Relaxed structures from a DFT study of Zr on Si's site at the coherent twin boundary on (111) in Si (Fd-3m)

They can include metastable forms, forms that only their symmetry keeps from distorting, and reference structures, such as a clean host or a free molecule. Many lattices were held, and may come from another functional. Learned potentials proposed many of the starting structures, and made any amorphous part.

A periodic cell with the fault and a point defect at one site (287 Si and 1 Zr atoms), relaxed in r2SCAN:
288
Lattice="11.54 -6.6626 0 0 13.3252 0 0 0 37.7229" pbc="T T T"
Si 0.007 0.004 0.019
Si 3.839 0.004 0.019
Si 1.923 3.322 0.019
Si 5.768 -3.331 2.342
Si 9.599 -3.322 2.344
Si 7.693 0.001 2.343
Si 5.787 3.341 2.344
Si 9.618 3.331 2.343
Si -0.001 6.66 2.342
Si 3.848 6.661 2.343
Si 7.694 6.664 2.343
Si 1.923 9.974 2.344
Si 0.003 0.001 2.39
Si 3.844 0.001 2.39
Si 1.923 3.328 2.39
Si 5.777 -1.114 3.139
Si 9.614 -1.103 3.135
Si 7.702 2.219 3.136
Si 11.535 2.214 3.135
Si 9.611 5.548 3.139
Si 1.924 5.559 3.139
Si 5.773 5.56 3.136
Si 3.852 8.877 3.136
Si 7.685 8.882 3.136
Si 11.505 -4.422 3.174
Si 3.881 2.241 3.174
Si 1.924 12.174 3.174
Zr 1.924 1.111 5.385
Si 11.269 -4.286 5.549
Si 5.777 -1.115 5.487
Si 9.579 -1.069 5.487
Si 7.748 2.233 5.487
Si 11.524 2.168 5.487
Si 4.119 2.378 5.549
Si 9.609 5.547 5.487
Si 1.923 5.561 5.487
Si 5.808 5.593 5.487
Si 3.864 8.83 5.487
Si 7.64 8.896 5.487
Si 1.924 11.902 5.549
Si 7.694 -2.221 6.278
Si 11.497 -2.114 6.295
Si 5.885 1.094 6.295
Si 9.618 1.11 6.286
Si 7.693 4.441 6.278
Si 11.469 4.351 6.295
Si 3.89 4.549 6.295
Si 1.924 7.773 6.278
Si 5.771 7.773 6.286
Si 9.503 7.756 6.295
Si 3.919 11.013 6.295
Si 1.924 1.11 8.249
Si 3.855 -2.22 8.637
Si 7.693 -2.221 8.63
Si 5.774 1.103 8.637
Si 9.617 1.11 8.636
Si 0.006 4.448 8.636
Si 3.842 4.448 8.637
Si 7.694 4.442 8.63
Si 11.532 4.443 8.636
Si 1.924 7.773 8.63
Si 5.771 7.773 8.636
Si 9.614 7.765 8.636
Si 0.065 0.037 9.314
Si 3.783 0.037 9.315
Si 1.924 3.257 9.315
Si 5.774 -3.332 9.422
Si 9.618 -3.331 9.405
Si 7.696 -0.003 9.422
Si 5.77 3.331 9.405
Si 9.614 3.331 9.422
Si 0.002 6.666 9.422
Si 3.846 6.666 9.422
Si 7.692 6.66 9.422
Si 1.924 9.995 9.405
Si 0.018 0.01 11.712
Si 3.83 0.01 11.712
Si 1.924 3.312 11.712
Si 5.771 -3.33 11.791
Si 9.617 -3.331 11.778
Si 7.694 -0.001 11.791
Si 5.771 3.332 11.778
Si 9.617 3.332 11.791
Si 0.001 6.663 11.791
Si 3.846 6.663 11.791
Si 7.694 6.662 11.791
Si 1.924 9.993 11.778
Si 9.633 -5.558 12.546
Si 3.844 -2.204 12.546
Si 1.924 1.111 12.545
Si 5.754 1.104 12.546
Si 0.014 4.431 12.546
Si 3.834 4.431 12.546
Si 0.003 11.122 12.546
Si 7.696 -2.222 12.573
Si 9.617 1.111 12.575
Si 7.692 4.441 12.573
Si 1.924 7.776 12.573
Si 5.77 7.773 12.576
Si 9.625 -5.555 14.904
Si 3.846 -2.212 14.905
Si 7.696 -2.222 14.923
Si 1.924 1.111 14.902
Si 5.763 1.108 14.905
Si 9.617 1.111 14.925
Si 0.007 4.437 14.904
Si 3.841 4.437 14.905
Si 7.692 4.441 14.923
Si 1.924 7.775 14.923
Si 5.77 7.773 14.925
Si 0.002 11.113 14.905
Si 7.7 -4.446 15.698
Si 1.924 -1.106 15.697
Si 5.769 -1.11 15.699
Si 9.624 -1.114 15.698
Si 0.004 2.219 15.697
Si 3.843 2.219 15.697
Si 7.687 2.217 15.698
Si 5.764 5.548 15.698
Si 1.924 5.551 15.699
Si 9.618 5.553 15.699
Si 0 8.891 15.698
Si 3.847 8.891 15.698
Si 7.697 -4.444 18.055
Si 1.924 -1.109 18.054
Si 5.77 -1.11 18.056
Si 9.621 -1.112 18.055
Si 0.002 2.22 18.054
Si 3.846 2.22 18.054
Si 7.69 2.219 18.055
Si 1.924 5.552 18.056
Si 5.767 5.55 18.055
Si 9.618 5.553 18.056
Si 0 8.888 18.055
Si 3.847 8.888 18.055
Si 5.772 -3.332 18.84
Si 9.619 -3.333 18.843
Si 0 0 18.842
Si 3.846 0 18.842
Si 7.695 -0.002 18.84
Si 1.923 3.331 18.842
Si 5.768 3.33 18.843
Si 9.614 3.331 18.84
Si 0.001 6.665 18.84
Si 3.846 6.665 18.84
Si 7.692 6.661 18.84
Si 1.923 9.996 18.843
Si 5.771 -3.332 21.198
Si 9.618 -3.332 21.199
Si 0 0 21.199
Si 3.847 0 21.199
Si 7.694 -0.001 21.198
Si 1.923 3.331 21.199
Si 5.769 3.331 21.199
Si 9.615 3.331 21.198
Si 0 6.664 21.198
Si 3.846 6.663 21.198
Si 7.693 6.661 21.198
Si 1.923 9.995 21.199
Si 3.847 -2.221 21.985
Si 7.694 -2.222 21.985
Si 1.923 1.11 21.985
Si 5.77 1.109 21.985
Si 9.616 1.11 21.984
Si 0 4.442 21.984
Si 3.846 4.442 21.985
Si 7.692 4.441 21.985
Si 11.539 4.441 21.984
Si 1.923 7.774 21.985
Si 5.77 7.773 21.984
Si 9.616 7.772 21.985
Si 9.616 -5.553 24.341
Si 3.847 -2.221 24.341
Si 7.693 -2.222 24.342
Si 1.923 1.11 24.341
Si 5.77 1.11 24.341
Si 9.616 1.11 24.341
Si 0 4.442 24.341
Si 3.846 4.442 24.341
Si 7.692 4.441 24.342
Si 1.923 7.773 24.342
Si 5.77 7.773 24.341
Si -0.001 11.104 24.341
Si 7.693 -4.443 25.127
Si 1.923 -1.111 25.126
Si 5.77 -1.111 25.127
Si 9.616 -1.111 25.127
Si -0.001 2.22 25.126
Si 3.846 2.22 25.126
Si 7.693 2.22 25.127
Si 1.923 5.552 25.127
Si 5.769 5.552 25.127
Si 9.616 5.551 25.127
Si -0.001 8.883 25.127
Si 3.846 8.883 25.127
Si 7.693 -4.443 27.482
Si 1.923 -1.111 27.481
Si 5.77 -1.111 27.482
Si 9.617 -1.111 27.482
Si -0.001 2.22 27.481
Si 3.846 2.22 27.481
Si 7.693 2.22 27.482
Si 1.923 5.552 27.482
Si 5.769 5.552 27.482
Si 9.616 5.552 27.482
Si -0.001 8.883 27.482
Si 3.846 8.883 27.482
Si 5.77 -3.332 28.272
Si 9.616 -3.332 28.271
Si -0.001 -0.001 28.27
Si 3.846 -0.001 28.27
Si 7.693 -0.001 28.272
Si 1.923 3.331 28.27
Si 5.769 3.33 28.271
Si 9.615 3.33 28.272
Si -0.001 6.663 28.272
Si 3.846 6.663 28.272
Si 7.692 6.662 28.272
Si 1.923 9.994 28.271
Si 5.77 -3.332 30.648
Si 9.617 -3.332 30.647
Si 0 0 30.646
Si 3.846 0 30.645
Si 7.694 -0.001 30.648
Si 1.923 3.33 30.645
Si 5.768 3.33 30.647
Si 9.615 3.33 30.648
Si 0 6.663 30.648
Si 3.846 6.663 30.648
Si 7.692 6.661 30.648
Si 1.923 9.994 30.647
Si 7.695 -4.443 31.437
Si 1.923 -1.11 31.436
Si 5.769 -1.11 31.435
Si 9.618 -1.112 31.437
Si 0 2.22 31.436
Si 3.845 2.22 31.436
Si 7.691 2.219 31.437
Si 1.923 5.551 31.435
Si 5.768 5.551 31.437
Si 9.617 5.552 31.435
Si 0 8.885 31.437
Si 3.846 8.885 31.437
Si 7.695 -4.444 33.792
Si 1.923 -1.109 33.791
Si 5.768 -1.11 33.789
Si 9.618 -1.113 33.792
Si 0.001 2.219 33.791
Si 3.845 2.219 33.791
Si 7.69 2.219 33.792
Si 1.923 5.55 33.789
Si 5.767 5.55 33.792
Si 9.617 5.552 33.789
Si -0.001 8.886 33.792
Si 3.846 8.886 33.792
Si 9.62 -5.554 34.58
Si 3.845 -2.217 34.58
Si 7.692 -2.221 34.572
Si 1.923 1.11 34.58
Si 5.765 1.108 34.58
Si 9.616 1.11 34.573
Si 0.003 4.438 34.58
Si 3.843 4.438 34.58
Si 7.694 4.442 34.572
Si 1.923 7.771 34.572
Si 5.77 7.772 34.573
Si 0 11.108 34.58
Si 9.622 -5.554 36.939
Si 3.844 -2.216 36.939
Si 7.689 -2.219 36.926
Si 1.923 1.11 36.94
Si 5.764 1.109 36.939
Si 9.616 1.11 36.928
Si 0.003 4.437 36.939
Si 3.843 4.436 36.939
Si 7.697 4.443 36.926
Si 1.923 7.768 36.926
Si 5.769 7.772 36.928
Si 0.002 11.109 36.939
Si 5.768 -3.331 37.712
Si 9.612 -3.329 37.713
Si 7.691 0.001 37.712
Si 5.774 3.333 37.713
Si 9.619 3.331 37.712
Si 0 6.66 37.712
Si 3.847 6.66 37.712
Si 7.695 6.664 37.712
Si 1.923 9.989 37.713

A periodic cell with the fault and a point defect at one site (287 Si and 1 Zr atoms), relaxed in r2SCAN:
288
Lattice="11.54 -6.6626 0 0 13.3252 0 0 0 37.7229" pbc="T T T"
Si 5.732 3.309 0.006
Si 9.557 -3.322 2.27
Si 3.835 -0.001 2.324
Si 7.67 -0.005 2.334
Si 11.521 -0.015 2.332
Si 1.917 3.322 2.324
Si 9.584 3.317 2.34
Si 3.83 6.644 2.334
Si 7.664 6.641 2.34
Si 11.517 6.649 2.319
Si 1.901 9.937 2.27
Si 5.748 9.985 2.332
Si 5.699 3.29 2.374
Si 11.484 -4.418 3
Si 1.916 12.154 2.999
Si 5.751 -1.121 3.122
Si 9.594 -1.117 3.113
Si 7.653 2.214 3.131
Si 11.516 2.208 3.109
Si 1.905 5.541 3.122
Si 5.743 5.521 3.131
Si 9.601 5.543 3.112
Si 3.83 8.867 3.113
Si 7.671 8.869 3.109
Si 3.774 2.179 3.226
Si 11.397 -4.207 5.299
Si 2.055 11.974 5.299
Si 5.777 -1.102 5.48
Si 9.579 -1.062 5.474
Si 7.614 2.223 5.488
Si 11.518 2.2 5.468
Si 5.732 5.482 5.488
Si 1.934 5.553 5.48
Si 9.633 5.561 5.467
Si 3.87 8.827 5.474
Si 7.664 8.874 5.468
Si 3.529 2.037 5.608
Si 9.62 -5.514 6.229
Si 0.035 11.088 6.229
Si 7.692 -2.222 6.263
Si 11.506 -2.11 6.27
Si 5.647 1.124 6.262
Si 9.558 1.142 6.258
Si 3.797 4.328 6.262
Si 7.693 4.441 6.262
Si 5.768 7.706 6.258
Si 1.921 7.772 6.263
Si 3.926 11.02 6.27
Zr 1.192 0.688 6.551
Si 9.67 -5.528 8.602
Si 3.869 -2.218 8.625
Si 7.713 -2.203 8.618
Si 5.8 1.12 8.616
Si 9.643 1.136 8.612
Si 0.014 4.459 8.625
Si 3.87 4.463 8.616
Si 7.709 4.451 8.615
Si 1.949 7.78 8.618
Si 5.805 7.783 8.612
Si 0.048 11.138 8.602
Si 2.096 1.21 8.865
Si 5.797 -3.323 9.409
Si 9.637 -3.312 9.41
Si 0.073 0.042 9.426
Si 7.726 0.023 9.407
Si 5.786 3.34 9.414
Si 9.647 3.363 9.395
Si 0.021 6.681 9.409
Si 3.883 6.679 9.407
Si 7.736 6.673 9.395
Si 1.95 10.002 9.41
Si 3.948 -0.025 9.497
Si 1.952 3.431 9.497
Si 5.798 -3.321 11.786
Si 9.643 -3.316 11.786
Si 0.036 0.02 11.804
Si 7.723 0.016 11.784
Si 5.793 3.344 11.789
Si 9.644 3.352 11.774
Si 0.023 6.681 11.786
Si 3.876 6.68 11.784
Si 7.725 6.676 11.774
Si 1.95 10.008 11.786
Si 3.902 -0.005 11.851
Si 1.947 3.381 11.851
Si 9.642 -5.536 12.573
Si 3.875 -2.227 12.601
Si 7.718 -2.206 12.573
Si 1.963 1.133 12.583
Si 5.814 1.129 12.599
Si 9.643 1.131 12.57
Si 0.009 4.469 12.601
Si 3.885 4.47 12.599
Si 7.719 4.456 12.568
Si 1.949 7.787 12.573
Si 5.801 7.785 12.57
Si 0.027 11.118 12.573
Si 9.641 -5.539 14.928
Si 3.869 -2.22 14.947
Si 7.715 -2.207 14.928
Si 1.948 1.124 14.935
Si 5.801 1.127 14.946
Si 9.639 1.127 14.926
Si 0.012 4.46 14.947
Si 3.877 4.46 14.946
Si 7.717 4.455 14.925
Si 1.946 7.785 14.928
Si 5.796 7.784 14.926
Si 0.024 11.118 14.928
Si 7.716 -4.429 15.711
Si 1.945 -1.099 15.715
Si 5.792 -1.1 15.716
Si 9.631 -1.092 15.721
Si 0.021 2.234 15.715
Si 3.872 2.235 15.718
Si 7.722 2.238 15.721
Si 1.944 5.565 15.716
Si 5.799 5.568 15.721
Si 9.639 5.565 15.711
Si 0.023 8.896 15.711
Si 3.87 8.886 15.721
Si 7.711 -4.432 18.067
Si 1.94 -1.102 18.069
Si 5.787 -1.102 18.07
Si 9.629 -1.097 18.073
Si 0.016 2.23 18.069
Si 3.865 2.231 18.071
Si 7.714 2.233 18.073
Si 1.94 5.563 18.07
Si 5.791 5.563 18.073
Si 9.634 5.562 18.066
Si 0.017 8.893 18.067
Si 3.865 8.888 18.073
Si 5.786 -3.324 18.853
Si 9.632 -3.321 18.852
Si 0.016 0.009 18.852
Si 3.863 0.008 18.852
Si 7.707 0.011 18.856
Si 1.939 3.34 18.852
Si 5.788 3.341 18.854
Si 9.636 3.342 18.854
Si 0.015 6.673 18.853
Si 3.863 6.668 18.856
Si 7.712 6.673 18.854
Si 1.94 10.002 18.852
Si 5.781 -3.326 21.207
Si 9.627 -3.325 21.206
Si 0.01 0.006 21.206
Si 3.857 0.006 21.206
Si 7.703 0.007 21.209
Si 1.934 3.337 21.206
Si 5.781 3.338 21.208
Si 9.629 3.338 21.208
Si 0.01 6.669 21.207
Si 3.858 6.667 21.209
Si 7.706 6.669 21.208
Si 1.934 9.999 21.206
Si 9.627 -5.546 21.991
Si 3.856 -2.216 21.989
Si 7.703 -2.215 21.99
Si 1.933 1.116 21.989
Si 5.779 1.116 21.991
Si 9.626 1.116 21.99
Si 0.01 4.447 21.989
Si 3.856 4.446 21.991
Si 7.704 4.448 21.99
Si 1.933 7.778 21.99
Si 5.78 7.778 21.99
Si 0.011 11.11 21.991
Si 9.622 -5.549 24.344
Si 3.851 -2.218 24.343
Si 7.698 -2.218 24.344
Si 1.928 1.113 24.343
Si 5.775 1.113 24.344
Si 9.622 1.113 24.344
Si 0.005 4.444 24.343
Si 3.852 4.444 24.344
Si 7.699 4.445 24.343
Si 1.928 7.776 24.344
Si 5.775 7.776 24.344
Si 0.005 11.107 24.344
Si 7.698 -4.44 25.126
Si 1.927 -1.108 25.126
Si 5.774 -1.108 25.126
Si 9.621 -1.108 25.126
Si 0.004 2.223 25.126
Si 3.851 2.223 25.126
Si 7.697 2.223 25.126
Si 1.927 5.554 25.126
Si 5.774 5.554 25.126
Si 9.621 5.554 25.126
Si 0.004 8.886 25.126
Si 3.851 8.885 25.126
Si 7.693 -4.442 27.478
Si 11.538 -4.443 27.478
Si 5.769 -1.111 27.478
Si 9.616 -1.111 27.478
Si 3.846 2.22 27.477
Si 7.693 2.221 27.477
Si 1.923 5.551 27.478
Si 5.77 5.551 27.477
Si 9.616 5.551 27.478
Si 0 8.883 27.478
Si 3.846 8.883 27.478
Si 1.921 12.214 27.478
Si 9.615 -3.332 28.265
Si 3.843 -0.001 28.262
Si 7.692 -0.001 28.264
Si 11.538 -0.001 28.263
Si 1.921 3.329 28.262
Si 5.768 3.33 28.265
Si 9.615 3.33 28.264
Si 3.845 6.661 28.264
Si 7.692 6.661 28.264
Si 11.537 6.661 28.267
Si 1.922 9.993 28.265
Si 5.768 9.993 28.263
Si 9.609 -3.336 30.638
Si 3.835 -0.004 30.633
Si 7.685 -0.003 30.636
Si 11.532 -0.005 30.635
Si 1.915 3.323 30.633
Si 5.762 3.327 30.637
Si 9.609 3.326 30.636
Si 3.84 6.657 30.636
Si 7.685 6.658 30.636
Si 11.529 6.656 30.64
Si 1.916 9.989 30.638
Si 5.762 9.99 30.635
Si 11.531 -4.448 31.425
Si 5.758 -1.113 31.416
Si 9.608 -1.114 31.423
Si 3.838 2.216 31.423
Si 7.685 2.217 31.424
Si 11.531 2.215 31.423
Si 1.915 5.543 31.416
Si 5.763 5.547 31.424
Si 9.605 5.545 31.426
Si 3.839 8.878 31.423
Si 7.684 8.878 31.423
Si 1.914 12.209 31.425
Si 11.525 -4.451 33.778
Si 5.749 -1.114 33.765
Si 9.602 -1.117 33.775
Si 3.833 2.213 33.775
Si 7.68 2.214 33.777
Si 11.526 2.21 33.774
Si 1.91 5.536 33.765
Si 5.757 5.544 33.777
Si 9.596 5.54 33.78
Si 3.834 8.874 33.775
Si 7.677 8.876 33.774
Si 1.907 12.206 33.778
Si 7.669 -2.223 34.542
Si 1.91 7.753 34.542
Si 11.525 -2.229 34.556
Si 1.91 1.102 34.56
Si 5.756 1.104 34.557
Si 9.602 1.103 34.561
Si 3.834 4.433 34.557
Si 7.673 4.43 34.573
Si 11.522 4.432 34.557
Si 5.756 7.764 34.561
Si 9.599 7.762 34.557
Si 3.832 11.096 34.556
Si 7.655 -2.219 36.89
Si 11.519 -2.233 36.91
Si 1.908 1.101 36.914
Si 5.751 1.102 36.911
Si 9.598 1.1 36.917
Si 3.83 4.429 36.911
Si 7.659 4.422 36.933
Si 11.516 4.426 36.91
Si 1.906 7.739 36.89
Si 5.751 7.762 36.917
Si 9.591 7.76 36.91
Si 3.826 11.092 36.91
Si 9.572 -3.33 37.654
Si 3.833 -0.01 37.695
Si 7.672 -0.007 37.699
Si 11.521 -0.014 37.697
Si 1.908 3.324 37.695
Si 9.592 3.32 37.706
Si 3.83 6.647 37.699
Si 7.671 6.647 37.706
Si 11.52 6.651 37.688
Si 1.902 9.954 37.654
Si 5.748 9.984 37.697

A periodic cell with the fault and a point defect at one site (287 Si and 1 Zr atoms), relaxed in r2SCAN:
288
Lattice="11.54 -6.6626 0 0 13.3252 0 0 0 37.7229" pbc="T T T"
Si 9.597 -3.32 2.291
Si 3.854 -0.005 2.33
Si 7.696 0 2.331
Si 1.925 3.337 2.33
Si 5.792 3.343 2.291
Si 9.618 3.329 2.332
Si 0 6.662 2.331
Si 3.849 6.662 2.332
Si 7.694 6.663 2.331
Si 11.536 6.658 2.33
Si 1.924 9.969 2.291
Si 5.771 9.991 2.331
Si 7.695 -4.442 3.117
Si 11.513 -4.426 3.064
Si 5.776 -1.114 3.119
Si 9.618 -1.112 3.117
Si 3.877 2.236 3.065
Si 7.695 2.221 3.117
Si 9.615 5.55 3.119
Si 1.925 5.555 3.119
Si 5.772 5.551 3.117
Si 0.002 8.882 3.118
Si 3.847 8.882 3.118
Si 1.925 12.181 3.066
Si 11.334 -4.323 5.387
Si 4.053 2.337 5.389
Si 1.926 11.978 5.389
Si 5.775 -1.113 5.475
Si 9.598 -1.087 5.477
Si 7.725 2.226 5.477
Si 11.531 2.191 5.478
Si 9.615 5.55 5.475
Si 1.925 5.554 5.475
Si 5.791 5.575 5.477
Si 3.859 8.853 5.477
Si 7.664 8.888 5.478
Zr 1.922 1.111 6.242
Si 7.695 -2.222 6.266
Si 11.517 -2.173 6.268
Si 5.826 1.106 6.268
Si 9.618 1.11 6.266
Si 7.694 4.441 6.266
Si 11.512 4.396 6.267
Si 3.873 4.488 6.267
Si 1.925 7.772 6.266
Si 5.771 7.772 6.266
Si 9.563 7.769 6.268
Si 3.879 11.058 6.268
Si 9.617 -5.549 8.625
Si 7.691 -2.219 8.622
Si 11.537 -2.223 8.625
Si 5.773 1.114 8.626
Si 9.618 1.11 8.62
Si 3.852 4.44 8.625
Si 7.698 4.443 8.621
Si 1.924 7.768 8.621
Si 5.771 7.772 8.62
Si 0.004 11.1 8.625
Si 3.845 11.1 8.625
Si 1.925 1.109 8.844
Si 9.614 -3.33 9.415
Si 7.696 0.002 9.413
Si 5.775 3.333 9.415
Si 9.619 3.329 9.412
Si -0.001 6.661 9.413
Si 3.85 6.661 9.412
Si 7.694 6.664 9.412
Si 1.924 9.988 9.414
Si 5.77 9.992 9.413
Si 3.877 -0.017 9.456
Si 1.925 3.363 9.455
Si 11.514 6.646 9.455
Si 5.773 -3.333 11.789
Si 9.619 -3.333 11.79
Si 3.866 -0.011 11.822
Si 7.697 -0.001 11.788
Si 5.77 3.33 11.79
Si 9.616 3.329 11.788
Si 1.925 3.351 11.822
Si 0 6.664 11.788
Si 3.848 6.665 11.788
Si 7.692 6.662 11.788
Si 11.523 6.652 11.822
Si 1.924 9.994 11.79
Si 7.695 -2.222 12.576
Si 11.533 -2.214 12.59
Si 1.924 1.11 12.574
Si 5.781 1.113 12.59
Si 9.618 1.11 12.577
Si 3.855 4.449 12.59
Si 7.693 4.441 12.576
Si 11.538 4.43 12.59
Si 1.924 7.773 12.576
Si 5.771 7.772 12.577
Si 9.607 7.775 12.59
Si 3.85 11.093 12.59
Si 9.613 -5.55 14.939
Si 7.694 -2.221 14.93
Si 11.536 -2.219 14.939
Si 1.924 1.11 14.928
Si 5.776 1.113 14.939
Si 9.618 1.11 14.931
Si 3.853 4.444 14.939
Si 7.695 4.441 14.93
Si 1.925 7.772 14.93
Si 5.771 7.772 14.931
Si 0.001 11.098 14.939
Si 3.848 11.098 14.939
Si 7.691 -4.44 15.719
Si 1.924 -1.111 15.715
Si 5.771 -1.111 15.715
Si 9.614 -1.109 15.719
Si 0.001 2.22 15.715
Si 3.848 2.22 15.715
Si 7.698 2.223 15.719
Si 1.924 5.552 15.715
Si 5.775 5.553 15.719
Si 9.618 5.551 15.715
Si 0.001 8.879 15.719
Si 3.848 8.878 15.719
Si 7.693 -4.441 18.072
Si 1.924 -1.111 18.068
Si 5.771 -1.111 18.069
Si 9.616 -1.11 18.072
Si 0.001 2.22 18.068
Si 3.848 2.22 18.068
Si 7.696 2.221 18.072
Si 1.924 5.552 18.069
Si 5.773 5.552 18.072
Si 9.618 5.551 18.069
Si 0.001 8.88 18.072
Si 3.848 8.88 18.072
Si 5.77 -3.332 18.855
Si 9.617 -3.332 18.852
Si 0.001 -0.001 18.852
Si 3.848 -0.001 18.852
Si 7.693 0 18.854
Si 1.924 3.331 18.852
Si 5.771 3.331 18.852
Si 9.619 3.331 18.854
Si 0.001 6.66 18.855
Si 3.848 6.66 18.854
Si 7.695 6.663 18.854
Si 1.924 9.993 18.852
Si 5.771 -3.332 21.208
Si 9.618 -3.332 21.206
Si 0.001 -0.001 21.206
Si 3.848 -0.001 21.206
Si 7.694 -0.001 21.207
Si 1.924 3.33 21.206
Si 5.771 3.33 21.206
Si 9.618 3.331 21.207
Si 0.001 6.661 21.208
Si 3.848 6.661 21.207
Si 7.695 6.662 21.207
Si 1.924 9.993 21.206
Si 9.618 -5.553 21.99
Si 3.847 -2.222 21.99
Si 7.694 -2.222 21.989
Si 1.924 1.109 21.989
Si 5.77 1.11 21.99
Si 9.618 1.109 21.99
Si 0.001 4.44 21.99
Si 3.848 4.44 21.99
Si 7.694 4.441 21.99
Si 1.924 7.772 21.99
Si 5.771 7.772 21.99
Si 0.001 11.104 21.99
Si 9.618 -5.553 24.343
Si 3.848 -2.222 24.343
Si 7.695 -2.222 24.343
Si 1.925 1.109 24.342
Si 5.771 1.109 24.343
Si 9.618 1.109 24.343
Si 0.001 4.44 24.343
Si 3.848 4.44 24.343
Si 7.695 4.44 24.343
Si 1.925 7.772 24.343
Si 5.771 7.772 24.343
Si 0.001 11.103 24.343
Si 7.695 -4.443 25.125
Si 1.924 -1.112 25.125
Si 5.771 -1.112 25.125
Si 9.618 -1.112 25.125
Si 0.001 2.219 25.125
Si 3.848 2.22 25.125
Si 7.694 2.22 25.125
Si 1.924 5.551 25.125
Si 5.771 5.551 25.125
Si 9.618 5.551 25.125
Si 0.001 8.882 25.125
Si 3.847 8.882 25.125
Si 7.695 -4.443 27.477
Si 1.925 -1.112 27.476
Si 5.771 -1.112 27.477
Si 9.618 -1.112 27.477
Si 0.001 2.22 27.476
Si 3.848 2.22 27.476
Si 7.695 2.22 27.477
Si 1.925 5.55 27.477
Si 5.771 5.55 27.477
Si 9.618 5.551 27.477
Si 0.002 8.882 27.477
Si 3.848 8.882 27.477
Si 5.771 -3.333 28.262
Si 9.618 -3.333 28.264
Si 0.002 -0.001 28.262
Si 3.847 -0.001 28.262
Si 7.695 -0.001 28.262
Si 1.925 3.329 28.262
Si 5.771 3.33 28.264
Si 9.618 3.33 28.263
Si 0.001 6.661 28.262
Si 3.848 6.661 28.262
Si 7.694 6.661 28.262
Si 1.925 9.993 28.264
Si 5.771 -3.333 30.634
Si 9.618 -3.333 30.637
Si 0.003 -0.001 30.634
Si 3.846 -0.001 30.633
Si 7.695 -0.001 30.634
Si 1.925 3.328 30.634
Si 5.771 3.33 30.637
Si 9.618 3.329 30.635
Si 0.001 6.661 30.635
Si 3.848 6.661 30.635
Si 7.695 6.661 30.635
Si 1.925 9.993 30.637
Si 7.695 -4.444 31.422
Si 1.925 -1.111 31.423
Si 5.77 -1.111 31.416
Si 9.618 -1.111 31.422
Si 0.002 2.219 31.423
Si 3.848 2.219 31.423
Si 7.695 2.219 31.422
Si 1.925 5.549 31.417
Si 5.772 5.551 31.422
Si 9.62 5.552 31.417
Si 0.001 8.882 31.422
Si 3.849 8.882 31.422
Si 7.694 -4.443 33.773
Si 1.925 -1.111 33.776
Si 5.768 -1.11 33.765
Si 9.617 -1.111 33.773
Si 0.002 2.219 33.776
Si 3.848 2.219 33.776
Si 7.696 2.22 33.774
Si 1.925 5.547 33.766
Si 5.772 5.551 33.774
Si 9.622 5.553 33.766
Si 0.001 8.881 33.774
Si 3.848 8.881 33.774
Si 7.689 -2.219 34.547
Si 7.701 4.444 34.547
Si 1.925 7.765 34.547
Si 9.618 -5.554 34.555
Si 3.849 -2.222 34.555
Si 1.925 1.109 34.562
Si 5.772 1.108 34.555
Si 9.618 1.109 34.559
Si 0.002 4.441 34.555
Si 3.848 4.441 34.555
Si 5.772 7.772 34.559
Si 0.001 11.103 34.555
Si 9.617 -5.552 36.909
Si 7.683 -2.215 36.897
Si 1.925 1.109 36.918
Si 5.773 1.11 36.909
Si 9.618 1.109 36.914
Si 0 4.441 36.909
Si 3.85 4.442 36.909
Si 7.707 4.448 36.897
Si 1.925 7.758 36.897
Si 5.771 7.772 36.914
Si 0.001 11.101 36.909
Si 3.848 11.101 36.909
Si 5.77 -3.332 37.697
Si 9.603 -3.324 37.669
Si 3.851 -0.002 37.697
Si 7.694 0 37.697
Si 1.925 3.333 37.697
Si 5.787 3.339 37.669
Si 9.62 3.33 37.697
Si 0.001 6.66 37.697
Si 3.849 6.66 37.697
Si 7.696 6.663 37.697
Si 1.925 9.975 37.669
Si 0 13.323 37.697
